Relaxed structures from a DFT study of interstitial H near the interface of amorphous HfO2 on amorphous In3GaZn2O8

They can include metastable forms and reference structures, such as a clean host or a free molecule. Learned potentials proposed many of the starting structures, and made any amorphous part.

A periodic cell (Ga20HHf80In60O320Zn40, charge -1), relaxed in HSE06:
521
Lattice="11 11 0 -11 11 0 0 0 26.6804" pbc="T T T"
O 4.37 5.79 0.324
In 1.721 9.243 0.257
O 4.35 16.793 0.326
In 1.723 20.248 0.264
O -5.963 11.046 0.54
O 5.05 11.031 0.522
O -7.519 8.295 0.722
O 3.476 8.29 0.718
Ga 0.831 4.078 0.759
Ga 0.84 15.074 0.75
O -0.485 5.401 0.932
In -1.347 12.818 0.948
O -0.48 16.396 0.926
In -1.367 1.829 0.953
O 0.408 7.794 1.126
Zn -5.942 12.899 1.112
Zn 5.071 12.886 1.099
O 0.417 18.787 1.122
O -3.963 5.318 1.428
Zn -4.093 7.406 1.417
Zn 6.904 7.392 1.405
O -3.956 16.312 1.417
O -3.568 9.68 1.464
O 7.431 9.677 1.47
O -2.141 7.364 1.577
O -2.14 18.359 1.568
In -1.385 9.403 1.789
In -1.393 20.405 1.79
O 0.603 2.595 1.926
In 4.859 9.52 1.946
O 0.701 10.223 1.894
In -9.098 11.947 1.933
In 1.916 11.944 1.913
O 0.609 13.587 1.911
O 0.696 21.218 1.899
O 1.948 5.073 1.963
In -6.147 9.528 1.956
O 1.949 16.066 1.964
In 3.664 6.535 2.093
In 3.664 17.536 2.103
Zn -3.785 11.426 2.284
Zn 7.214 11.42 2.296
In -2.101 5.281 2.357
Ga 0.735 6.463 2.403
O -7.443 13.158 2.445
O 3.566 13.157 2.433
Zn -5.064 15.142 2.42
Zn 5.934 15.137 2.422
In -2.098 16.274 2.352
Ga 0.736 17.457 2.401
O -1.764 11.417 2.481
O 9.233 11.42 2.484
O -4.55 13.296 2.51
O 6.445 13.291 2.513
O -1.829 3.218 2.777
O -5.618 7.637 2.758
O 5.384 7.63 2.754
O -1.82 14.214 2.776
O -7.892 10.412 2.925
O 3.115 10.412 2.916
Zn 3.024 3.831 3.271
O 2.122 7.365 3.265
Zn 3.028 14.824 3.269
O 2.118 18.361 3.268
O 4.61 5.043 3.435
O 4.61 16.044 3.437
O -5.234 10.717 3.545
O 5.765 10.709 3.546
O -0.505 5.985 3.663
In 1.527 9.258 3.684
O -0.506 16.982 3.658
In 1.52 20.254 3.687
Zn 4.205 11.845 3.846
O -0.75 9.108 3.884
Zn -6.799 11.846 3.853
O -0.758 20.106 3.883
In 0.002 3.352 4.007
Zn -3.234 13.447 3.97
Zn 7.762 13.448 3.973
In 0.004 14.354 4.005
O -3.104 5.637 4.247
O -3.106 16.633 4.241
O 0.648 1.283 4.32
O 0.647 12.29 4.321
In -1.07 11.125 4.523
In 9.926 11.123 4.525
In -5.241 6.586 4.66
In 5.755 6.584 4.657
In -1.776 7.4 4.667
In -1.78 18.395 4.665
O 1.847 4 4.757
O 1.851 14.998 4.755
O -3.734 8.107 4.87
O 7.263 8.103 4.874
O -3.002 11.685 4.946
O 7.994 11.685 4.947
In -4.386 9.946 5.318
In 6.614 9.942 5.322
O -7.548 12.312 5.514
O 3.456 12.311 5.507
O -1.2 3.68 5.644
O -1.199 14.685 5.641
O 3.816 6.907 5.673
O -9.179 9.3 5.737
O 1.826 9.299 5.736
O -3.938 14.1 5.686
O 7.062 14.102 5.688
O 3.816 17.909 5.67
Ga -2.911 4.66 5.856
Ga -2.914 15.659 5.853
In 2.591 5.262 6.223
In 2.594 16.262 6.221
O -6.281 9.709 6.316
O 4.721 9.708 6.321
In -9.49 12.097 6.261
In 1.513 12.104 6.257
O -4.691 16.52 6.349
O -4.689 5.522 6.353
Ga -7.672 8.471 6.507
Ga 3.33 8.469 6.51
O -0.369 11.013 6.532
O 10.623 11.014 6.534
O -1.116 18.906 6.549
O -1.111 7.908 6.553
Ga -6.759 11.401 6.922
Ga 4.243 11.403 6.917
Zn -5.499 14.598 6.877
Zn 5.504 14.599 6.88
Zn 0.302 9.156 6.978
In -3.392 12.426 6.955
In 7.61 12.427 6.956
Zn 0.295 20.155 6.978
O -3.585 10.362 7.202
O 7.414 10.363 7.206
O -5.45 12.574 7.4
O 5.551 12.574 7.402
O 3.828 4.265 7.496
O -2.193 5.297 7.459
O 1.01 5.497 7.488
O 3.83 15.265 7.496
O -2.197 16.296 7.457
O 1.012 16.497 7.484
In -0.435 3.956 7.67
In -0.434 14.958 7.665
O 0.835 2.232 7.922
Ga -1.859 7.029 7.943
O -8.283 11.268 7.915
O 2.72 11.272 7.912
O 0.839 13.235 7.919
Ga -1.864 18.029 7.94
O -1.934 2.302 8.072
O -1.93 13.3 8.066
Zn -4.644 6.05 8.174
O 2.799 8.102 8.239
Zn -4.648 17.049 8.171
O 2.796 19.103 8.235
In -0.709 11.564 8.568
In 10.285 11.566 8.575
O -3.47 7.545 8.737
O 7.526 7.546 8.736
O -4.675 15.077 8.81
O 6.329 15.08 8.812
O 0.466 9.751 8.866
O 0.458 20.753 8.863
Zn 1.464 6.708 8.981
Zn 1.466 17.71 8.979
In 7.019 9.65 9.09
In -3.98 9.65 9.085
O -0.601 7.007 9.293
O -0.603 18.005 9.286
Zn -5.585 12.319 9.42
Zn 5.417 12.316 9.42
Zn -8.884 12.915 9.363
Zn 2.12 12.92 9.361
In 4.294 4.457 9.546
In -8.402 9.766 9.53
In 2.606 9.771 9.528
In 4.298 15.459 9.546
O -5.99 10.387 9.568
O 5.008 10.385 9.574
O -1.974 10.03 9.729
O 9.021 10.033 9.737
O -3.716 12.25 9.72
O 7.284 12.252 9.731
In -2.986 14.351 9.745
In -2.987 3.352 9.756
O -0.975 4.223 9.794
O -5.738 6.41 9.836
O 5.256 6.41 9.829
O -0.974 15.221 9.787
O -7.029 13.447 9.886
O 3.977 13.449 9.886
O 2.647 5.641 10.249
O 2.654 16.647 10.245
Ga -0.509 8.789 10.26
Ga -0.513 19.789 10.258
O -0.59 1.189 10.524
O -0.583 12.186 10.518
O 1.314 8.02 10.711
O -8.7 11.432 10.739
O 2.308 11.435 10.74
O 1.308 19.027 10.703
Ga -1.208 5.891 10.784
Ga -1.212 16.89 10.774
In -4.002 7.041 10.989
In 6.991 7.039 10.989
In 3.762 7.163 11.139
O -4.371 9.056 11.148
O 1.635 2.95 11.19
O -2.998 5.256 11.173
O 6.63 9.056 11.156
In -2.486 11.572 11.246
O 1.642 13.952 11.18
O -3.002 16.254 11.161
In 3.775 18.16 11.154
O -1.849 7.651 11.329
In 8.51 11.575 11.259
O -1.851 18.649 11.321
O -7.436 9.133 11.522
O 3.562 9.132 11.527
Ga -5.847 10.117 11.535
Ga 5.152 10.116 11.544
In -0.403 3.018 11.592
In -0.397 14.016 11.583
O -2.498 2.699 11.775
Zn 0.75 11.372 11.848
O -2.494 13.694 11.762
Zn -10.254 11.374 11.855
In -7.454 12.909 11.923
In 3.556 12.909 11.922
O 4.031 4.057 12.108
In 2.018 4.769 12.113
O -0.21 9.676 12.079
O 4.042 15.061 12.107
In 2.026 15.771 12.101
O -0.214 20.675 12.082
O -0.134 5.223 12.171
O -5.591 11.874 12.212
O 5.416 11.875 12.217
O -0.135 16.217 12.158
O 5.394 6.739 12.545
O -5.583 6.741 12.556
In 1.311 8.312 12.784
In 1.309 19.308 12.777
Zn -2.955 4.205 12.923
Zn -2.966 15.194 12.905
O -2.959 10.682 13.008
O 8.048 10.685 13.03
In -1.889 8.791 13.086
O 2.608 17.588 13.139
In -1.891 19.784 13.081
O -0.187 1.506 13.162
O 2.587 6.582 13.164
O -0.174 12.508 13.155
Ga 4.959 5.087 13.275
Ga 4.971 16.087 13.277
O -8.398 12 13.557
O 2.62 12 13.563
O -5.802 9.849 13.668
O 5.192 9.85 13.664
O -4.621 15.087 13.797
O 6.385 15.082 13.807
O -0.311 18.474 13.844
O -0.309 7.489 13.862
O 1.232 14.924 13.941
O 1.224 3.929 13.961
Zn -5.123 8.045 13.999
Zn 5.862 8.044 13.982
O 7.721 7.726 14.092
O -3.263 7.759 14.137
Hf -4.646 11.415 14.203
Hf 6.348 11.414 14.218
Zn -7.631 10.368 14.33
Zn 3.364 10.361 14.347
O -1.787 4.578 14.422
Hf -0.031 5.583 14.391
O -1.809 15.57 14.411
Hf -0.041 16.564 14.364
O -8.762 8.763 14.625
O 2.23 8.76 14.642
Hf 1.18 2.027 14.691
Zn -1.202 11.734 14.711
Zn 9.784 11.726 14.717
Hf 1.197 13.029 14.685
O 4.307 5.302 15.006
O 4.315 16.307 15.008
O -5.797 12.917 15.093
O 5.208 12.928 15.102
Hf 3.123 6.998 15.349
Hf 3.134 18.011 15.343
O -10.509 10.942 15.393
O 0.492 10.943 15.382
O -2.932 11.491 15.356
O 8.062 11.46 15.395
Zn -2.721 17.718 15.579
O -0.563 2.429 15.674
Zn -2.687 6.799 15.652
O -6.104 7.986 15.688
O 4.884 7.976 15.673
O -0.541 13.442 15.665
O 1.48 5.921 15.839
Hf -5.18 14.896 15.776
Hf 5.823 14.907 15.784
O 1.482 16.915 15.791
O -5.109 10.769 16.195
O 5.843 10.758 16.175
O -8.535 13.369 16.224
O 2.462 13.374 16.231
O -0.998 16.95 16.233
O -0.989 5.969 16.264
O -7.876 10.711 16.286
O 3.098 10.716 16.303
Hf -1.742 3.877 16.444
O -4.05 5.473 16.373
O -3.524 13.816 16.383
O 7.48 13.82 16.398
Hf -1.747 14.853 16.441
O -4.066 16.459 16.389
Hf -9.628 9.739 16.69
Hf 1.345 9.744 16.699
Hf -6.659 12.21 16.85
Hf 4.331 12.209 16.85
O 7.642 7.945 17.063
O -3.329 7.994 17.127
Hf -5.165 8.941 17.223
Hf 5.806 8.933 17.205
O 2.454 18.832 17.231
O 2.473 7.844 17.262
Hf -3.223 11.898 17.301
Hf 7.782 11.931 17.326
O -6.337 14.391 17.338
O 4.647 14.396 17.344
O -0.213 19.294 17.379
O -0.209 8.305 17.508
O 0.134 4.107 17.587
O -1.556 10.687 17.637
O 0.156 15.142 17.582
Hf 0.646 17.419 17.617
Hf 0.662 6.432 17.691
O 9.464 10.697 17.673
Hf 2.004 3.315 17.902
Hf 2.041 14.336 17.913
O -2.373 4.666 18.218
O -1.762 13.131 18.205
O -2.351 15.695 18.205
O -1.762 2.088 18.253
O -5.066 12.279 18.322
O 5.94 12.272 18.324
Hf -1.961 19.819 18.346
Hf -3.948 6.017 18.353
O -5.71 7.393 18.425
O 5.312 7.39 18.431
Hf -3.923 17.033 18.355
Hf -1.939 8.827 18.54
O -6.509 9.907 18.531
O 4.495 9.891 18.524
O 7.214 10.03 18.521
O -9.717 10.676 18.48
O 1.247 10.699 18.473
O -3.792 10.046 18.579
O 2.203 5.162 18.714
O -7.644 12.894 18.674
O 3.359 12.876 18.678
O 2.185 16.211 18.703
O 0.894 2.135 19.125
O 0.916 13.206 19.145
Hf -0.522 0.581 19.235
Hf -0.554 11.651 19.187
O -5.012 15.806 19.33
O 5.952 15.802 19.327
Hf -0.95 3.694 19.447
Hf 3.609 8.14 19.406
Hf -7.356 8.17 19.424
Hf -5.767 14 19.443
Hf -0.928 14.735 19.428
O -0.28 5.808 19.51
O -2.768 7.174 19.525
Hf 5.235 13.986 19.457
O -0.301 16.919 19.498
O -2.659 18.21 19.504
O 1.529 7.663 19.744
O 1.537 18.76 19.769
Hf -5.119 10.721 20.045
Hf 5.878 10.687 20.031
O -0.978 20.498 20.001
O -1.266 9.962 20.109
Hf -8.512 11.703 20.098
Hf 2.474 11.669 20.097
H -0.75 7.944 20.228
O -4.176 13.434 20.5
O 6.83 13.464 20.518
Hf 1.545 16.815 20.632
O -1.177 1.953 20.711
O -2.263 4.535 20.74
Hf 1.563 5.751 20.668
O 3.658 6.55 20.66
O 2.673 9.697 20.701
O 4.516 12.038 20.729
O -6.501 12.063 20.726
O -1.177 13.031 20.69
O -2.291 15.544 20.718
O 3.64 17.56 20.661
O -8.283 9.754 20.769
O -5.952 9.02 20.899
O 5.039 9.033 20.911
O 0.52 3.961 21.046
O -10.372 11.207 21.009
O 0.639 11.226 20.992
O 0.488 15.046 21.043
Hf -1.648 6.411 21.119
Hf 0.564 9.055 21.141
Hf -1.684 17.372 21.137
O -6.692 14.697 21.159
O 4.3 14.694 21.161
Hf 0.715 20.099 21.199
O 7.307 10.63 21.384
O -3.83 10.675 21.516
O -8.698 12.928 21.739
O 2.31 12.947 21.72
O 0.123 18.011 21.881
Hf -3.49 3.52 21.991
O 0.177 6.833 21.996
Hf -3.493 14.481 21.971
Hf 0.313 2.155 22.086
O -2.95 7.624 22.107
Hf 0.324 13.169 22.054
O -2.949 18.623 22.104
Hf 4.424 5.502 22.241
Hf 4.399 16.497 22.236
O -4.588 5.223 22.393
O -4.552 16.21 22.401
O 2.266 16.654 22.538
O 2.327 5.619 22.561
Hf 3.842 9.148 22.58
Hf -7.095 9.163 22.608
Hf -2.794 9.54 22.653
Hf 8.208 9.534 22.672
Hf -6.838 13.162 22.658
Hf 4.158 13.154 22.651
O 1.905 8.579 22.781
O -0.767 9.363 22.794
O 1.97 19.582 22.837
O -0.777 20.416 22.804
O -2.144 5.365 23.096
O 4.186 11.035 23.115
O -6.784 11.054 23.133
O -2.093 16.388 23.077
O -2.095 2.623 23.28
O -6.208 7.391 23.281
O 4.757 7.396 23.272
O -4.786 13.364 23.25
O 6.202 13.375 23.259
O -2.089 13.627 23.267
O 4.039 15.056 23.645
O 0.608 0.678 23.735
O 0.6 11.686 23.71
O -6.915 15.047 23.654
O 0.43 3.253 23.831
Hf -3.713 6.592 23.794
Hf 1.355 6.868 23.802
O 0.435 14.257 23.812
Hf -3.692 17.584 23.806
Hf 1.361 17.878 23.823
O -2.357 10.918 24.236
O 7.298 8.643 24.277
O -3.693 8.659 24.266
O 8.619 10.921 24.255
Hf -1.268 15.224 24.546
Hf -1.273 4.227 24.551
O -7.786 12.839 24.574
O 3.218 12.829 24.564
Hf -0.465 10.25 24.672
Hf -3.445 12.706 24.655
Hf 7.539 12.716 24.665
Hf -0.484 21.257 24.693
O 3.709 9.209 24.845
O -0.046 5.913 24.928
O -7.246 9.223 24.859
O 6.138 11.198 24.931
O -0.042 16.917 24.92
O -5.23 5.821 25
O 5.784 5.838 24.991
O -4.848 11.206 24.952
O 2.826 6.294 25.061
O 2.82 17.322 25.05
O 0.601 8.507 25.241
Hf 1.177 12.911 25.243
O 0.593 19.517 25.247
Hf 1.173 1.908 25.266
Hf -6.86 11.137 25.272
Hf 4.129 11.118 25.254
O -2.954 3.514 25.486
O -2.573 6.263 25.496
O -2.958 14.515 25.466
O -2.555 17.242 25.488
Hf 3.837 4.357 25.607
Hf -6.496 7.408 25.583
Hf 4.493 7.405 25.569
Hf 3.857 15.354 25.608
Hf -3.679 9.901 26.067
Hf 7.301 9.908 26.075
O -0.153 0.582 26.201
O -0.403 3.132 26.222
O -1.681 9.161 26.218
O -0.136 11.575 26.18
O -0.398 14.129 26.207
O -1.695 20.158 26.223
O 2.165 3.513 26.292
Zn -4.223 4.708 26.299
O 2.171 14.52 26.276
Zn -4.243 15.688 26.294
Hf -0.956 7.117 26.362
O -5.737 14.22 26.428
O 5.274 14.213 26.419
Hf -0.954 18.119 26.367
O -8.621 11.301 26.512
O 2.388 11.299 26.505
O -4.947 8.323 26.553
O 6.036 8.33 26.561
O -3.026 11.972 26.619
O 7.948 11.973 26.629
